Relaxed structures: amorphous B63Mg23Si9P5 oxide

A learned potential made each cell by melting and quenching, and DFT then relaxed it at 0 K.

A cell of the glass, with its volume free (B26Mg9O61P2Si4), relaxed in r2SCAN+rVV10:
102
Lattice="10.7313 0 0 0 10.7313 0 0 0 10.7313" pbc="T T T"
O 0.367 6.419 0.009
O 7.244 6.167 0.066
O 2.463 2.727 0.537
O 4.114 4.405 0.84
B 8.148 6.605 0.925
B 1.288 2.275 1.104
B 3.648 3.13 1.067
O 3.59 10.423 1.057
B 10.578 6.047 1.189
O 0.995 1 1.356
O 9.218 5.807 1.396
O 6.174 9.411 1.358
O 0.38 3.285 1.493
O 8.174 7.854 1.482
Mg 9.928 0.091 1.597
B 5.09 4.924 1.671
Mg 5.295 0.401 1.834
O 4.4 2.289 1.867
O 5.123 6.298 1.904
Mg 2.013 10.283 2.11
P 7.363 9.014 2.164
O 5.935 4.128 2.359
O 0.55 5.978 2.367
B 4.027 6.884 2.412
O 8.308 10.146 2.418
B 10.229 3.061 2.497
O 0.325 9.389 2.483
O 2.909 6.096 2.646
O 9.469 1.895 2.707
O 3.928 8.225 2.688
B 5.405 2.877 2.831
O 6.459 1.814 2.852
B 1.689 6.609 2.906
B 0.202 8.384 3.372
O 9.957 3.891 3.551
Mg 9.582 5.86 3.599
O 6.934 8.393 3.553
O 1.453 7.694 3.66
B 6.809 0.921 3.835
B 3.907 8.95 3.826
O 9.841 7.851 3.939
O 2.99 10.014 3.862
O 5.948 10.588 3.937
O 4.692 3.022 4.088
Si 8.982 2.427 4.274
B 6.213 9.242 4.551
O 7.884 1.076 4.682
O 7.8 3.478 4.658
O 1.33 0.668 4.759
O 4.816 8.745 4.822
O 8.253 6.067 4.998
B 2.427 10.595 5.041
O 10.131 1.99 5.33
Mg 8.454 7.99 5.337
Si 4.773 3.843 5.446
Si 7.47 4.79 5.535
O 5.862 5.034 5.464
B 0.32 1.045 5.692
O 6.941 9.245 5.763
O 3.328 4.364 5.97
O 2.955 10.341 6.234
Mg 7.451 0.225 6.535
O 5.364 2.761 6.551
Mg 4.627 9.333 6.747
O 0.322 0.508 6.915
O 7.97 4.334 7.017
O 9.516 8.352 7.012
B 3.053 5.085 7.119
O 5.519 0.399 7.211
O 1.758 5.489 7.32
O 10.232 6.068 7.413
P 4.965 1.764 7.643
O 4.268 7.744 7.646
Mg 2.087 0.58 7.718
B 0.5 5.145 7.666
B 10.124 7.398 7.724
O 3.519 1.823 7.992
O 4.026 5.402 8.009
O 8.469 0.371 8.131
O 0.224 3.932 8.238
B 8.032 4.959 8.22
Mg 10.209 9.926 8.271
O 7.241 6.059 8.437
B 4.508 6.673 8.359
O 5.864 2.228 8.843
B 9.833 3.532 8.94
O 10.691 7.862 8.928
O 1.354 10.066 8.963
O 8.808 4.416 9.202
O 9.794 2.277 9.431
B 2.27 9.313 9.542
O 3.595 9.793 9.485
Si 8.793 0.987 9.594
B 6.561 6.336 9.608
O 5.276 6.684 9.554
B 6.174 1.374 9.894
B 0.776 7.469 9.96
O 1.95 8.124 10.212
O 5.228 0.562 10.429
O 7.419 1.415 10.401
O 9.596 10.587 10.377
B 4.088 10.473 10.555

A cell of the glass, with its volume free (B26Mg10O60P2Si3), relaxed in r2SCAN+rVV10:
101
Lattice="10.5466 0 0 0 10.5466 0 0 0 10.5466" pbc="T T T"
B 3.044 3.402 0.046
B 6.944 4.682 0.245
O 2.897 0.017 0.391
Mg 3.568 6.293 0.457
O 3.661 8.213 0.53
O 10.542 5.12 0.554
O 1.977 2.937 0.866
O 9.228 7.781 0.994
Mg 8.002 2.331 1.056
O 7.786 4.248 1.182
P 3.59 9.521 1.247
Mg 8.679 6.001 1.262
O 5.928 1.897 1.432
B 4.645 2.617 1.364
O 5.134 10.096 1.35
B 0.695 5.715 1.546
B 6.019 0.538 1.589
O 4.725 4.071 1.585
O 1.905 6.29 1.62
O 10.19 10.171 1.727
O 7.349 0.191 1.888
B 2.413 1.997 1.88
O 9.796 2.323 1.997
Si 9.632 8.707 2.177
O 3.708 2.018 2.277
O 1.54 1.22 2.513
Si 10.513 0.965 2.554
O 4.426 6.153 2.634
B 4.469 4.797 2.712
O 3.136 9.323 2.668
O 10.445 5.655 2.789
B 7.416 9.926 3.036
O 7.48 6.134 3.081
Mg 2.315 7.622 3.165
O 0.185 8.007 3.206
O 8.376 9.029 3.225
Mg 10.419 3.705 3.472
B 10.529 6.701 3.837
O 4.365 4.156 3.945
O 6.411 10.167 3.927
O 10.058 0.797 4.12
O 1.696 3.507 4.099
Mg 5.705 6.589 4.089
O 8.707 4.172 4.312
P 8.18 5.593 4.335
Si 3.135 3.398 4.715
O 1.186 6.496 4.662
O 9.333 6.583 4.695
B 5.587 9.664 4.879
O 1.335 10.032 4.852
B 0.041 10.435 5.016
O 5.372 8.315 5.052
O 3.664 1.918 5.16
O 2.985 8.426 5.308
O 7.049 5.676 5.4
B 4.807 1.366 5.636
O 4.182 6.373 5.603
B 2.257 9.527 5.719
O 4.908 10.543 5.662
B 4.192 7.861 5.909
O 9.733 9.831 5.906
B 1.238 6.918 5.988
O 5.842 2.106 6.188
O 3.198 4.251 6.204
B 3.183 5.647 6.177
Mg 6.574 4.182 6.502
O 0.499 7.916 6.497
B 9.871 8.62 6.516
O 1.025 1.451 6.847
O 2.13 6.254 6.803
O 2.484 10.103 6.932
B 2.197 0.855 7.28
O 4.379 8.085 7.273
O 8.883 8.068 7.256
O 9.552 2.395 7.453
B 6.048 2.141 7.658
B 0.359 2.365 7.656
O 7.205 9.708 7.717
O 7.35 2.778 7.823
B 7.719 8.406 7.847
O 5.086 3.261 8.038
O 3.055 1.515 8.072
Mg 2.916 3.493 8.097
O 6.174 5.296 8.227
B 6.093 10.17 8.327
O 5.806 0.972 8.443
B 8.6 2.509 8.425
B 4.79 8.102 8.54
O 0.968 3.152 8.57
O 7.079 7.503 8.573
B 5.785 4.137 8.845
O 5.141 9.42 8.997
B 6.326 6.481 9.167
O 4.931 6.975 9.343
Mg 4.02 0.713 9.519
O 8.862 2.461 9.754
O 3.048 4.523 9.864
O 6.216 3.778 10.058
Mg 0.124 3.342 10.382
O 6.922 6.017 10.435
O 4.092 2.475 10.529

A cell of the glass, with its volume free (B26Mg9O61P2Si4), relaxed in r2SCAN+rVV10:
102
Lattice="10.9128 0 0 0 10.9128 0 0 0 10.9128" pbc="T T T"
O 7.123 2.605 0.103
O 0.454 7.253 0.147
O 0.405 4.285 0.515
O 8.21 7.716 0.609
B 7.967 9.106 0.564
B 9.858 1.297 0.746
B 1.662 4.988 0.716
O 3.417 8.011 0.869
B 2.319 8.984 1.19
O 8.689 5.21 1.305
B 0.465 7.514 1.481
O 9.813 2.147 1.669
O 8.073 9.858 1.698
O 2.912 10.201 1.655
Si 8.814 6.73 1.774
O 1.878 5.495 1.904
Mg 10.105 3.998 2.035
O 1.438 8.297 2.079
O 10.306 7.137 2.243
O 5.643 10.534 2.218
Mg 3.139 6.795 2.521
Si 4.093 10.405 2.722
O 4.815 5.873 2.9
Si 7.086 10.241 2.93
O 7.963 6.967 3.129
B 5.817 5.166 3.169
O 6.864 4.511 3.43
O 3.673 0.811 3.543
O 4.214 9.031 3.597
O 7.609 0.655 3.717
O 10.244 4.584 3.909
O 7.101 9.028 4.027
B 4.377 1.774 4.206
B 7.559 7.747 4.229
O 3.836 2.998 4.303
O 1.862 4.234 4.309
Mg 8.317 5.287 4.533
B 6.96 1.487 4.592
O 2.678 7.426 4.563
O 5.606 1.432 4.723
B 3.183 4.067 4.823
P 0.524 4.781 4.882
O 0.654 6.335 4.959
Si 3.742 8.571 5.061
O 7.73 2.322 5.393
O 7.66 7.05 5.368
B 1.72 7.034 5.502
O 3.75 4.95 5.671
O 3.143 9.878 5.823
O 5.918 3.91 5.854
O 4.939 7.992 5.983
O 0.285 4.198 6.204
P 7.202 3.355 6.502
O 8.233 4.555 6.456
B 4.75 4.431 6.618
O 1.873 7.457 6.738
B 3.732 10.47 6.899
B 5.395 8.615 7.119
Mg 7.269 6.477 7.183
O 4.115 3.353 7.32
O 3.281 0.72 7.401
O 9.932 2.272 7.492
O 4.864 9.883 7.476
B 9.348 1.182 7.585
O 5.409 5.418 7.561
O 8.868 0.018 7.743
Mg 10.112 4.197 7.761
O 7.085 2.775 7.85
B 1.53 6.849 8.024
O 6.321 8.153 7.951
O 0.032 6.495 8.057
O 2.312 5.629 8.178
O 8.699 7.148 8.451
B 4.143 3.2 8.644
B 10.019 7.369 8.567
B 2.93 1.113 8.662
B 5.657 4.999 8.869
O 0.844 4.054 9.108
O 1.834 7.775 9.081
O 3.318 2.263 9.244
B 1.941 4.923 9.249
O 10.501 8.517 9.293
O 2.122 0.252 9.39
Mg 5.82 9.88 9.368
Mg 9.397 10.122 9.385
O 4.913 4 9.458
O 6.722 5.552 9.522
Mg 7.168 7.474 9.719
O 5.822 0.819 9.828
O 9.551 4.077 9.754
B 0.877 8.148 10.007
O 3.807 9.597 10.033
B 2.51 10.06 10.026
B 10.825 4.101 10.134
O 7.709 9.537 10.221
B 6.468 1.74 10.382
O 2.453 5.108 10.509
Mg 7.845 4.332 10.615
O 5.519 8.147 10.565
O 9.946 0.462 10.728
B 4.269 8.467 10.805
O 1.564 9.355 10.804

A cell of the glass, with its volume free (B26Mg10O62P2Si4), relaxed in r2SCAN+rVV10:
104
Lattice="10.9588 0 0 0 10.9588 0 0 0 10.9588" pbc="T T T"
O 2.506 0.917 0.099
O 9.634 7.461 0.444
O 4.208 10.321 0.728
B 3.61 0.589 0.915
B 8.445 3.177 0.879
O 9.231 4.288 0.893
O 3.01 3.981 1.09
O 5.722 8.587 1.094
B 10.499 4.476 1.438
B 10.315 7.05 1.548
B 5.198 9.81 1.495
O 10.894 5.795 1.636
O 8.612 2.097 1.687
Mg 1.979 2.34 1.667
O 0.348 3.48 1.804
O 3.899 1.478 1.851
O 5.728 10.508 2.546
P 3.244 4.684 2.554
O 4.747 4.895 2.608
O 2.577 6.012 2.551
O 10.547 7.854 2.616
O 9.946 0.117 2.835
Mg 6.393 7.494 2.88
O 1.096 1.294 3.012
O 7.632 9.117 3.009
B 7.05 10.31 3.042
Si 8.917 1.413 3.099
B 6.094 4.615 3.08
O 6.905 5.664 3.057
Mg 5.356 1.574 3.155
B 0.317 0.295 3.308
O 2.663 3.602 3.43
O 7.515 0.591 3.468
O 6.29 3.314 3.471
Mg 0.99 6.684 3.466
Mg 9.596 9.201 3.621
O 4.729 7.991 3.753
Mg 0.557 3.205 3.855
B 3.512 7.937 4.069
O 9.521 2.361 4.206
O 0.6 10.236 4.228
O 0.2 5.128 4.359
O 2.292 7.952 4.396
O 2.787 0.031 4.928
O 5.035 1.447 5.095
B 1.557 10.494 5.212
Mg 6.239 3.015 5.426
B 10.505 5.58 5.443
O 8.795 9.516 5.372
O 10.384 7.038 5.543
O 0.713 2.609 5.748
Si 3.749 0.948 5.907
Mg 9.684 2.879 6.117
O 5.417 4.648 6.062
B 8.25 8.628 6.081
O 9.969 4.859 6.429
O 2.947 2.223 6.5
B 1.735 2.87 6.55
O 1.166 10.33 6.511
O 7.742 2.903 6.593
O 3.648 6.32 6.602
B 0.084 7.627 6.578
O 7.65 7.741 6.73
O 1.254 7.087 6.974
B 10.925 10.017 7.129
O 4.104 0.038 7.212
P 4.74 5.348 7.184
O 10.533 8.721 7.231
Si 2.722 7.326 7.522
O 3.307 8.808 7.498
O 1.65 3.831 7.599
O 10.184 0.023 7.716
B 7.588 3.307 7.894
B 3.377 10.105 7.937
Mg 7.499 6.312 8.022
O 10.113 2.624 8.138
O 3.969 4.299 8.064
O 5.585 6.143 8.133
O 8.034 4.498 8.374
Mg 10.062 4.563 8.362
B 2.675 4.048 8.46
O 6.936 2.36 8.725
Si 10.47 1.226 8.778
O 2.702 6.699 9.017
O 2.807 10.466 9.139
O 1.059 1.13 9.255
O 10.316 6.052 9.515
O 8.369 7.439 9.484
B 2.129 0.495 9.777
O 2.454 3.946 9.814
O 6.432 8.673 9.784
B 7.803 8.657 9.818
B 7.172 2.124 10.033
B 3.655 6.771 9.982
O 9.519 0.92 10.064
B 9.552 6.907 10.134
O 8.558 9.741 10.078
B 8.396 0.143 10.197
O 4.276 7.937 10.248
O 7.202 0.761 10.436
B 5.47 8.364 10.664
B 3.139 4.562 10.814
O 3.903 5.68 10.76
O 7.424 3.137 10.911

A cell of the glass, with its volume free (B26Mg9O61P2Si4), relaxed in r2SCAN+rVV10:
102
Lattice="10.4265 0 0 0 10.4265 0 0 0 10.4265" pbc="T T T"
O 3.813 6.111 0.008
B 2.824 5.229 0.249
Mg 6.529 6.749 0.196
O 9.762 1.659 0.332
O 8.751 5.69 0.257
Mg 1.135 3.243 0.365
O 2.493 1.842 0.546
O 9.581 8.632 0.466
P 0.579 8.392 0.996
B 8.337 9.108 1.044
O 4.675 0.806 1.084
O 7.308 8.325 1.249
B 9.148 4.934 1.337
O 4.345 8.81 1.317
O 8.308 0.017 1.392
B 9.016 1.179 1.372
O 10.273 4.256 1.52
O 2.566 4.675 1.54
B 4.731 10.015 1.691
O 4.798 3.696 1.761
O 0.485 7.063 1.866
O 6.231 6.176 2.038
O 0.835 9.553 2.013
B 3.604 4.058 2.216
O 8.241 4.85 2.411
O 8.978 1.937 2.519
B 6.956 5.279 2.66
Mg 5.597 7.93 2.724
O 5.396 10.059 2.954
O 2.78 6.963 3.161
Si 1.17 6.916 3.366
B 1.066 9.51 3.402
B 6.559 0.12 3.473
Mg 10.064 3.714 3.482
O 6.832 1.474 3.591
Mg 5.318 3.008 3.558
O 3.408 3.763 3.59
B 8.173 2.089 3.664
O 1.24 2.567 3.809
O 6.407 4.657 3.845
O 1.634 0.146 3.936
O 7.293 9.519 4.017
O 0.781 8.342 4.072
O 0.748 5.632 4.272
B 3.516 6.85 4.327
B 2.397 3.214 4.434
O 4.765 7.296 4.453
B 1.431 1.339 4.623
O 8.563 2.937 4.563
O 9.309 10.411 4.85
B 8.363 9.449 4.88
O 2.926 1.866 5.026
B 6.465 5.413 4.976
O 7.356 6.456 4.999
O 2.866 6.284 5.441
O 2.048 4.007 5.548
B 1.684 5.363 5.501
O 0.613 1.277 5.779
O 4.841 2.923 5.779
O 8.361 8.418 5.766
B 7.356 7.49 5.882
B 9.972 0.505 5.979
B 3.955 1.834 5.954
O 5.685 5.151 6.047
B 4.856 4.105 6.524
O 4.235 0.775 6.743
O 0.984 5.499 6.799
Mg 4.341 6.622 6.852
O 6.43 7.617 6.901
O 7.355 1.339 7.03
O 0.974 7.854 7.137
O 9.424 0.205 7.205
O 2.051 9.859 7.394
B 8.09 0.257 7.494
O 4.049 4.566 7.486
B 0.696 6.602 7.541
B 2.132 8.506 7.501
O 6.63 3.445 7.815
Si 2.994 0.649 7.852
O 2.367 2.072 7.889
B 7.408 2.338 7.943
Mg 1.569 3.774 7.877
O 3.241 7.843 7.928
O 8.347 4.995 8.147
O 7.409 9.766 8.218
Si 6.827 8.29 8.388
B 7.075 4.583 8.484
O 0.087 6.38 8.758
O 8.065 7.413 8.978
O 8.202 2.172 9.061
O 0.017 3.124 9.073
Si 8.998 6.105 9.133
O 3.587 0.201 9.359
Mg 4.508 4.342 9.404
O 6.29 5.196 9.371
O 5.615 8.047 9.359
B 9.487 2.333 9.533
O 4.64 2.441 9.665
O 2.253 4.511 9.665
Mg 3.671 8.068 9.948
P 3.797 1.434 10.364
O 1.63 8.311 10.395

A cell of the glass, with its volume free (B26Mg10O60P2Si3), relaxed in r2SCAN+rVV10:
101
Lattice="10.4889 0 0 0 10.4889 0 0 0 10.4889" pbc="T T T"
O 2.7 10.471 0.09
O 0.892 3.842 0.262
B 6.812 7.034 0.451
O 5.704 3.577 0.586
O 5.86 8.051 0.647
O 9.324 8.332 0.783
Mg 9.531 4.405 0.861
O 4.195 1.509 0.993
O 2.575 6.329 1.01
B 3.595 0.281 1.101
O 7.026 6.135 1.447
O 9.998 6.142 1.643
Si 4.848 2.777 1.686
B 9.503 7.415 1.766
O 10.175 2.202 2.036
O 3.609 3.851 1.993
O 3.904 9.871 2.063
O 8.134 3.307 2.179
B 8.79 2.063 2.352
B 6.117 5.799 2.482
O 0.997 0.084 2.694
O 2.018 2.32 2.697
B 2.402 3.628 2.746
O 5.012 6.534 2.725
Mg 5.231 8.523 2.716
O 8.279 0.959 2.78
O 5.898 2.409 2.85
Mg 3.085 6.241 2.879
P 0.705 1.5 3.044
B 6.997 3.443 3.133
O 9.184 7.745 3.089
O 6.427 4.714 3.221
O 1.836 4.694 3.306
O 6.905 9.262 3.4
Mg 0.074 5.653 3.541
Mg 2.504 9.516 3.511
O 1.742 7.528 3.552
Mg 6.72 0.753 3.847
Si 8.175 8.551 4.071
O 0.245 1.824 4.428
O 4.171 8.6 4.416
O 7.429 2.951 4.511
O 9.38 4.495 4.498
B 1.008 7.748 4.646
O 2.768 0.526 4.767
B 3.897 1.19 4.95
O 3.925 2.571 5.021
O 9.026 9.621 4.987
O 5.118 0.491 5.116
O 0.892 9.027 5.142
O 0.272 6.726 5.243
O 7.699 7.442 5.184
P 8.441 3.763 5.379
B 10.224 9.724 5.621
O 5.287 4.291 5.748
Si 4.704 9.372 5.732
B 4.32 3.367 6.033
O 7.576 4.832 6.214
O 6.172 8.901 6.241
Mg 0.101 1.902 6.349
B 7.173 8.002 6.335
O 8.989 2.899 6.473
B 6.235 4.89 6.479
B 0.409 6.452 6.643
Mg 2.05 10.412 6.561
O 0.029 0.003 6.671
O 3.675 9.537 6.927
O 1.674 6.947 7.026
O 1.907 1.877 7.097
O 3.805 3.337 7.311
O 10.067 5.804 7.39
O 7.751 7.652 7.533
O 5.994 5.603 7.622
O 3.784 6.316 7.723
B 2.65 2.715 7.796
B 2.46 6.526 8.022
Mg 8.355 5.762 8.225
B 4.772 5.589 8.251
B 7.363 8.193 8.848
O 5.993 8.64 8.846
O 6.578 3.336 8.918
O 2.298 3.139 9.087
O 2.014 6.195 9.286
O 8.272 9.177 9.303
O 0.199 1.958 9.365
B 7.913 3.119 9.391
O 4.688 4.848 9.431
O 8.636 4.238 9.587
O 8.319 1.835 9.685
O 7.441 6.926 9.736
B 9.576 1.266 9.838
B 1.041 2.94 9.768
B 5.688 3.892 9.768
B 5.248 8.497 9.928
O 3.897 8.552 9.9
B 2.73 9.141 10.294
B 9.105 9.335 10.35
O 9.769 0.057 10.421
O 1.66 8.302 10.403
Mg 2.744 4.628 10.481
B 2.055 6.981 10.466
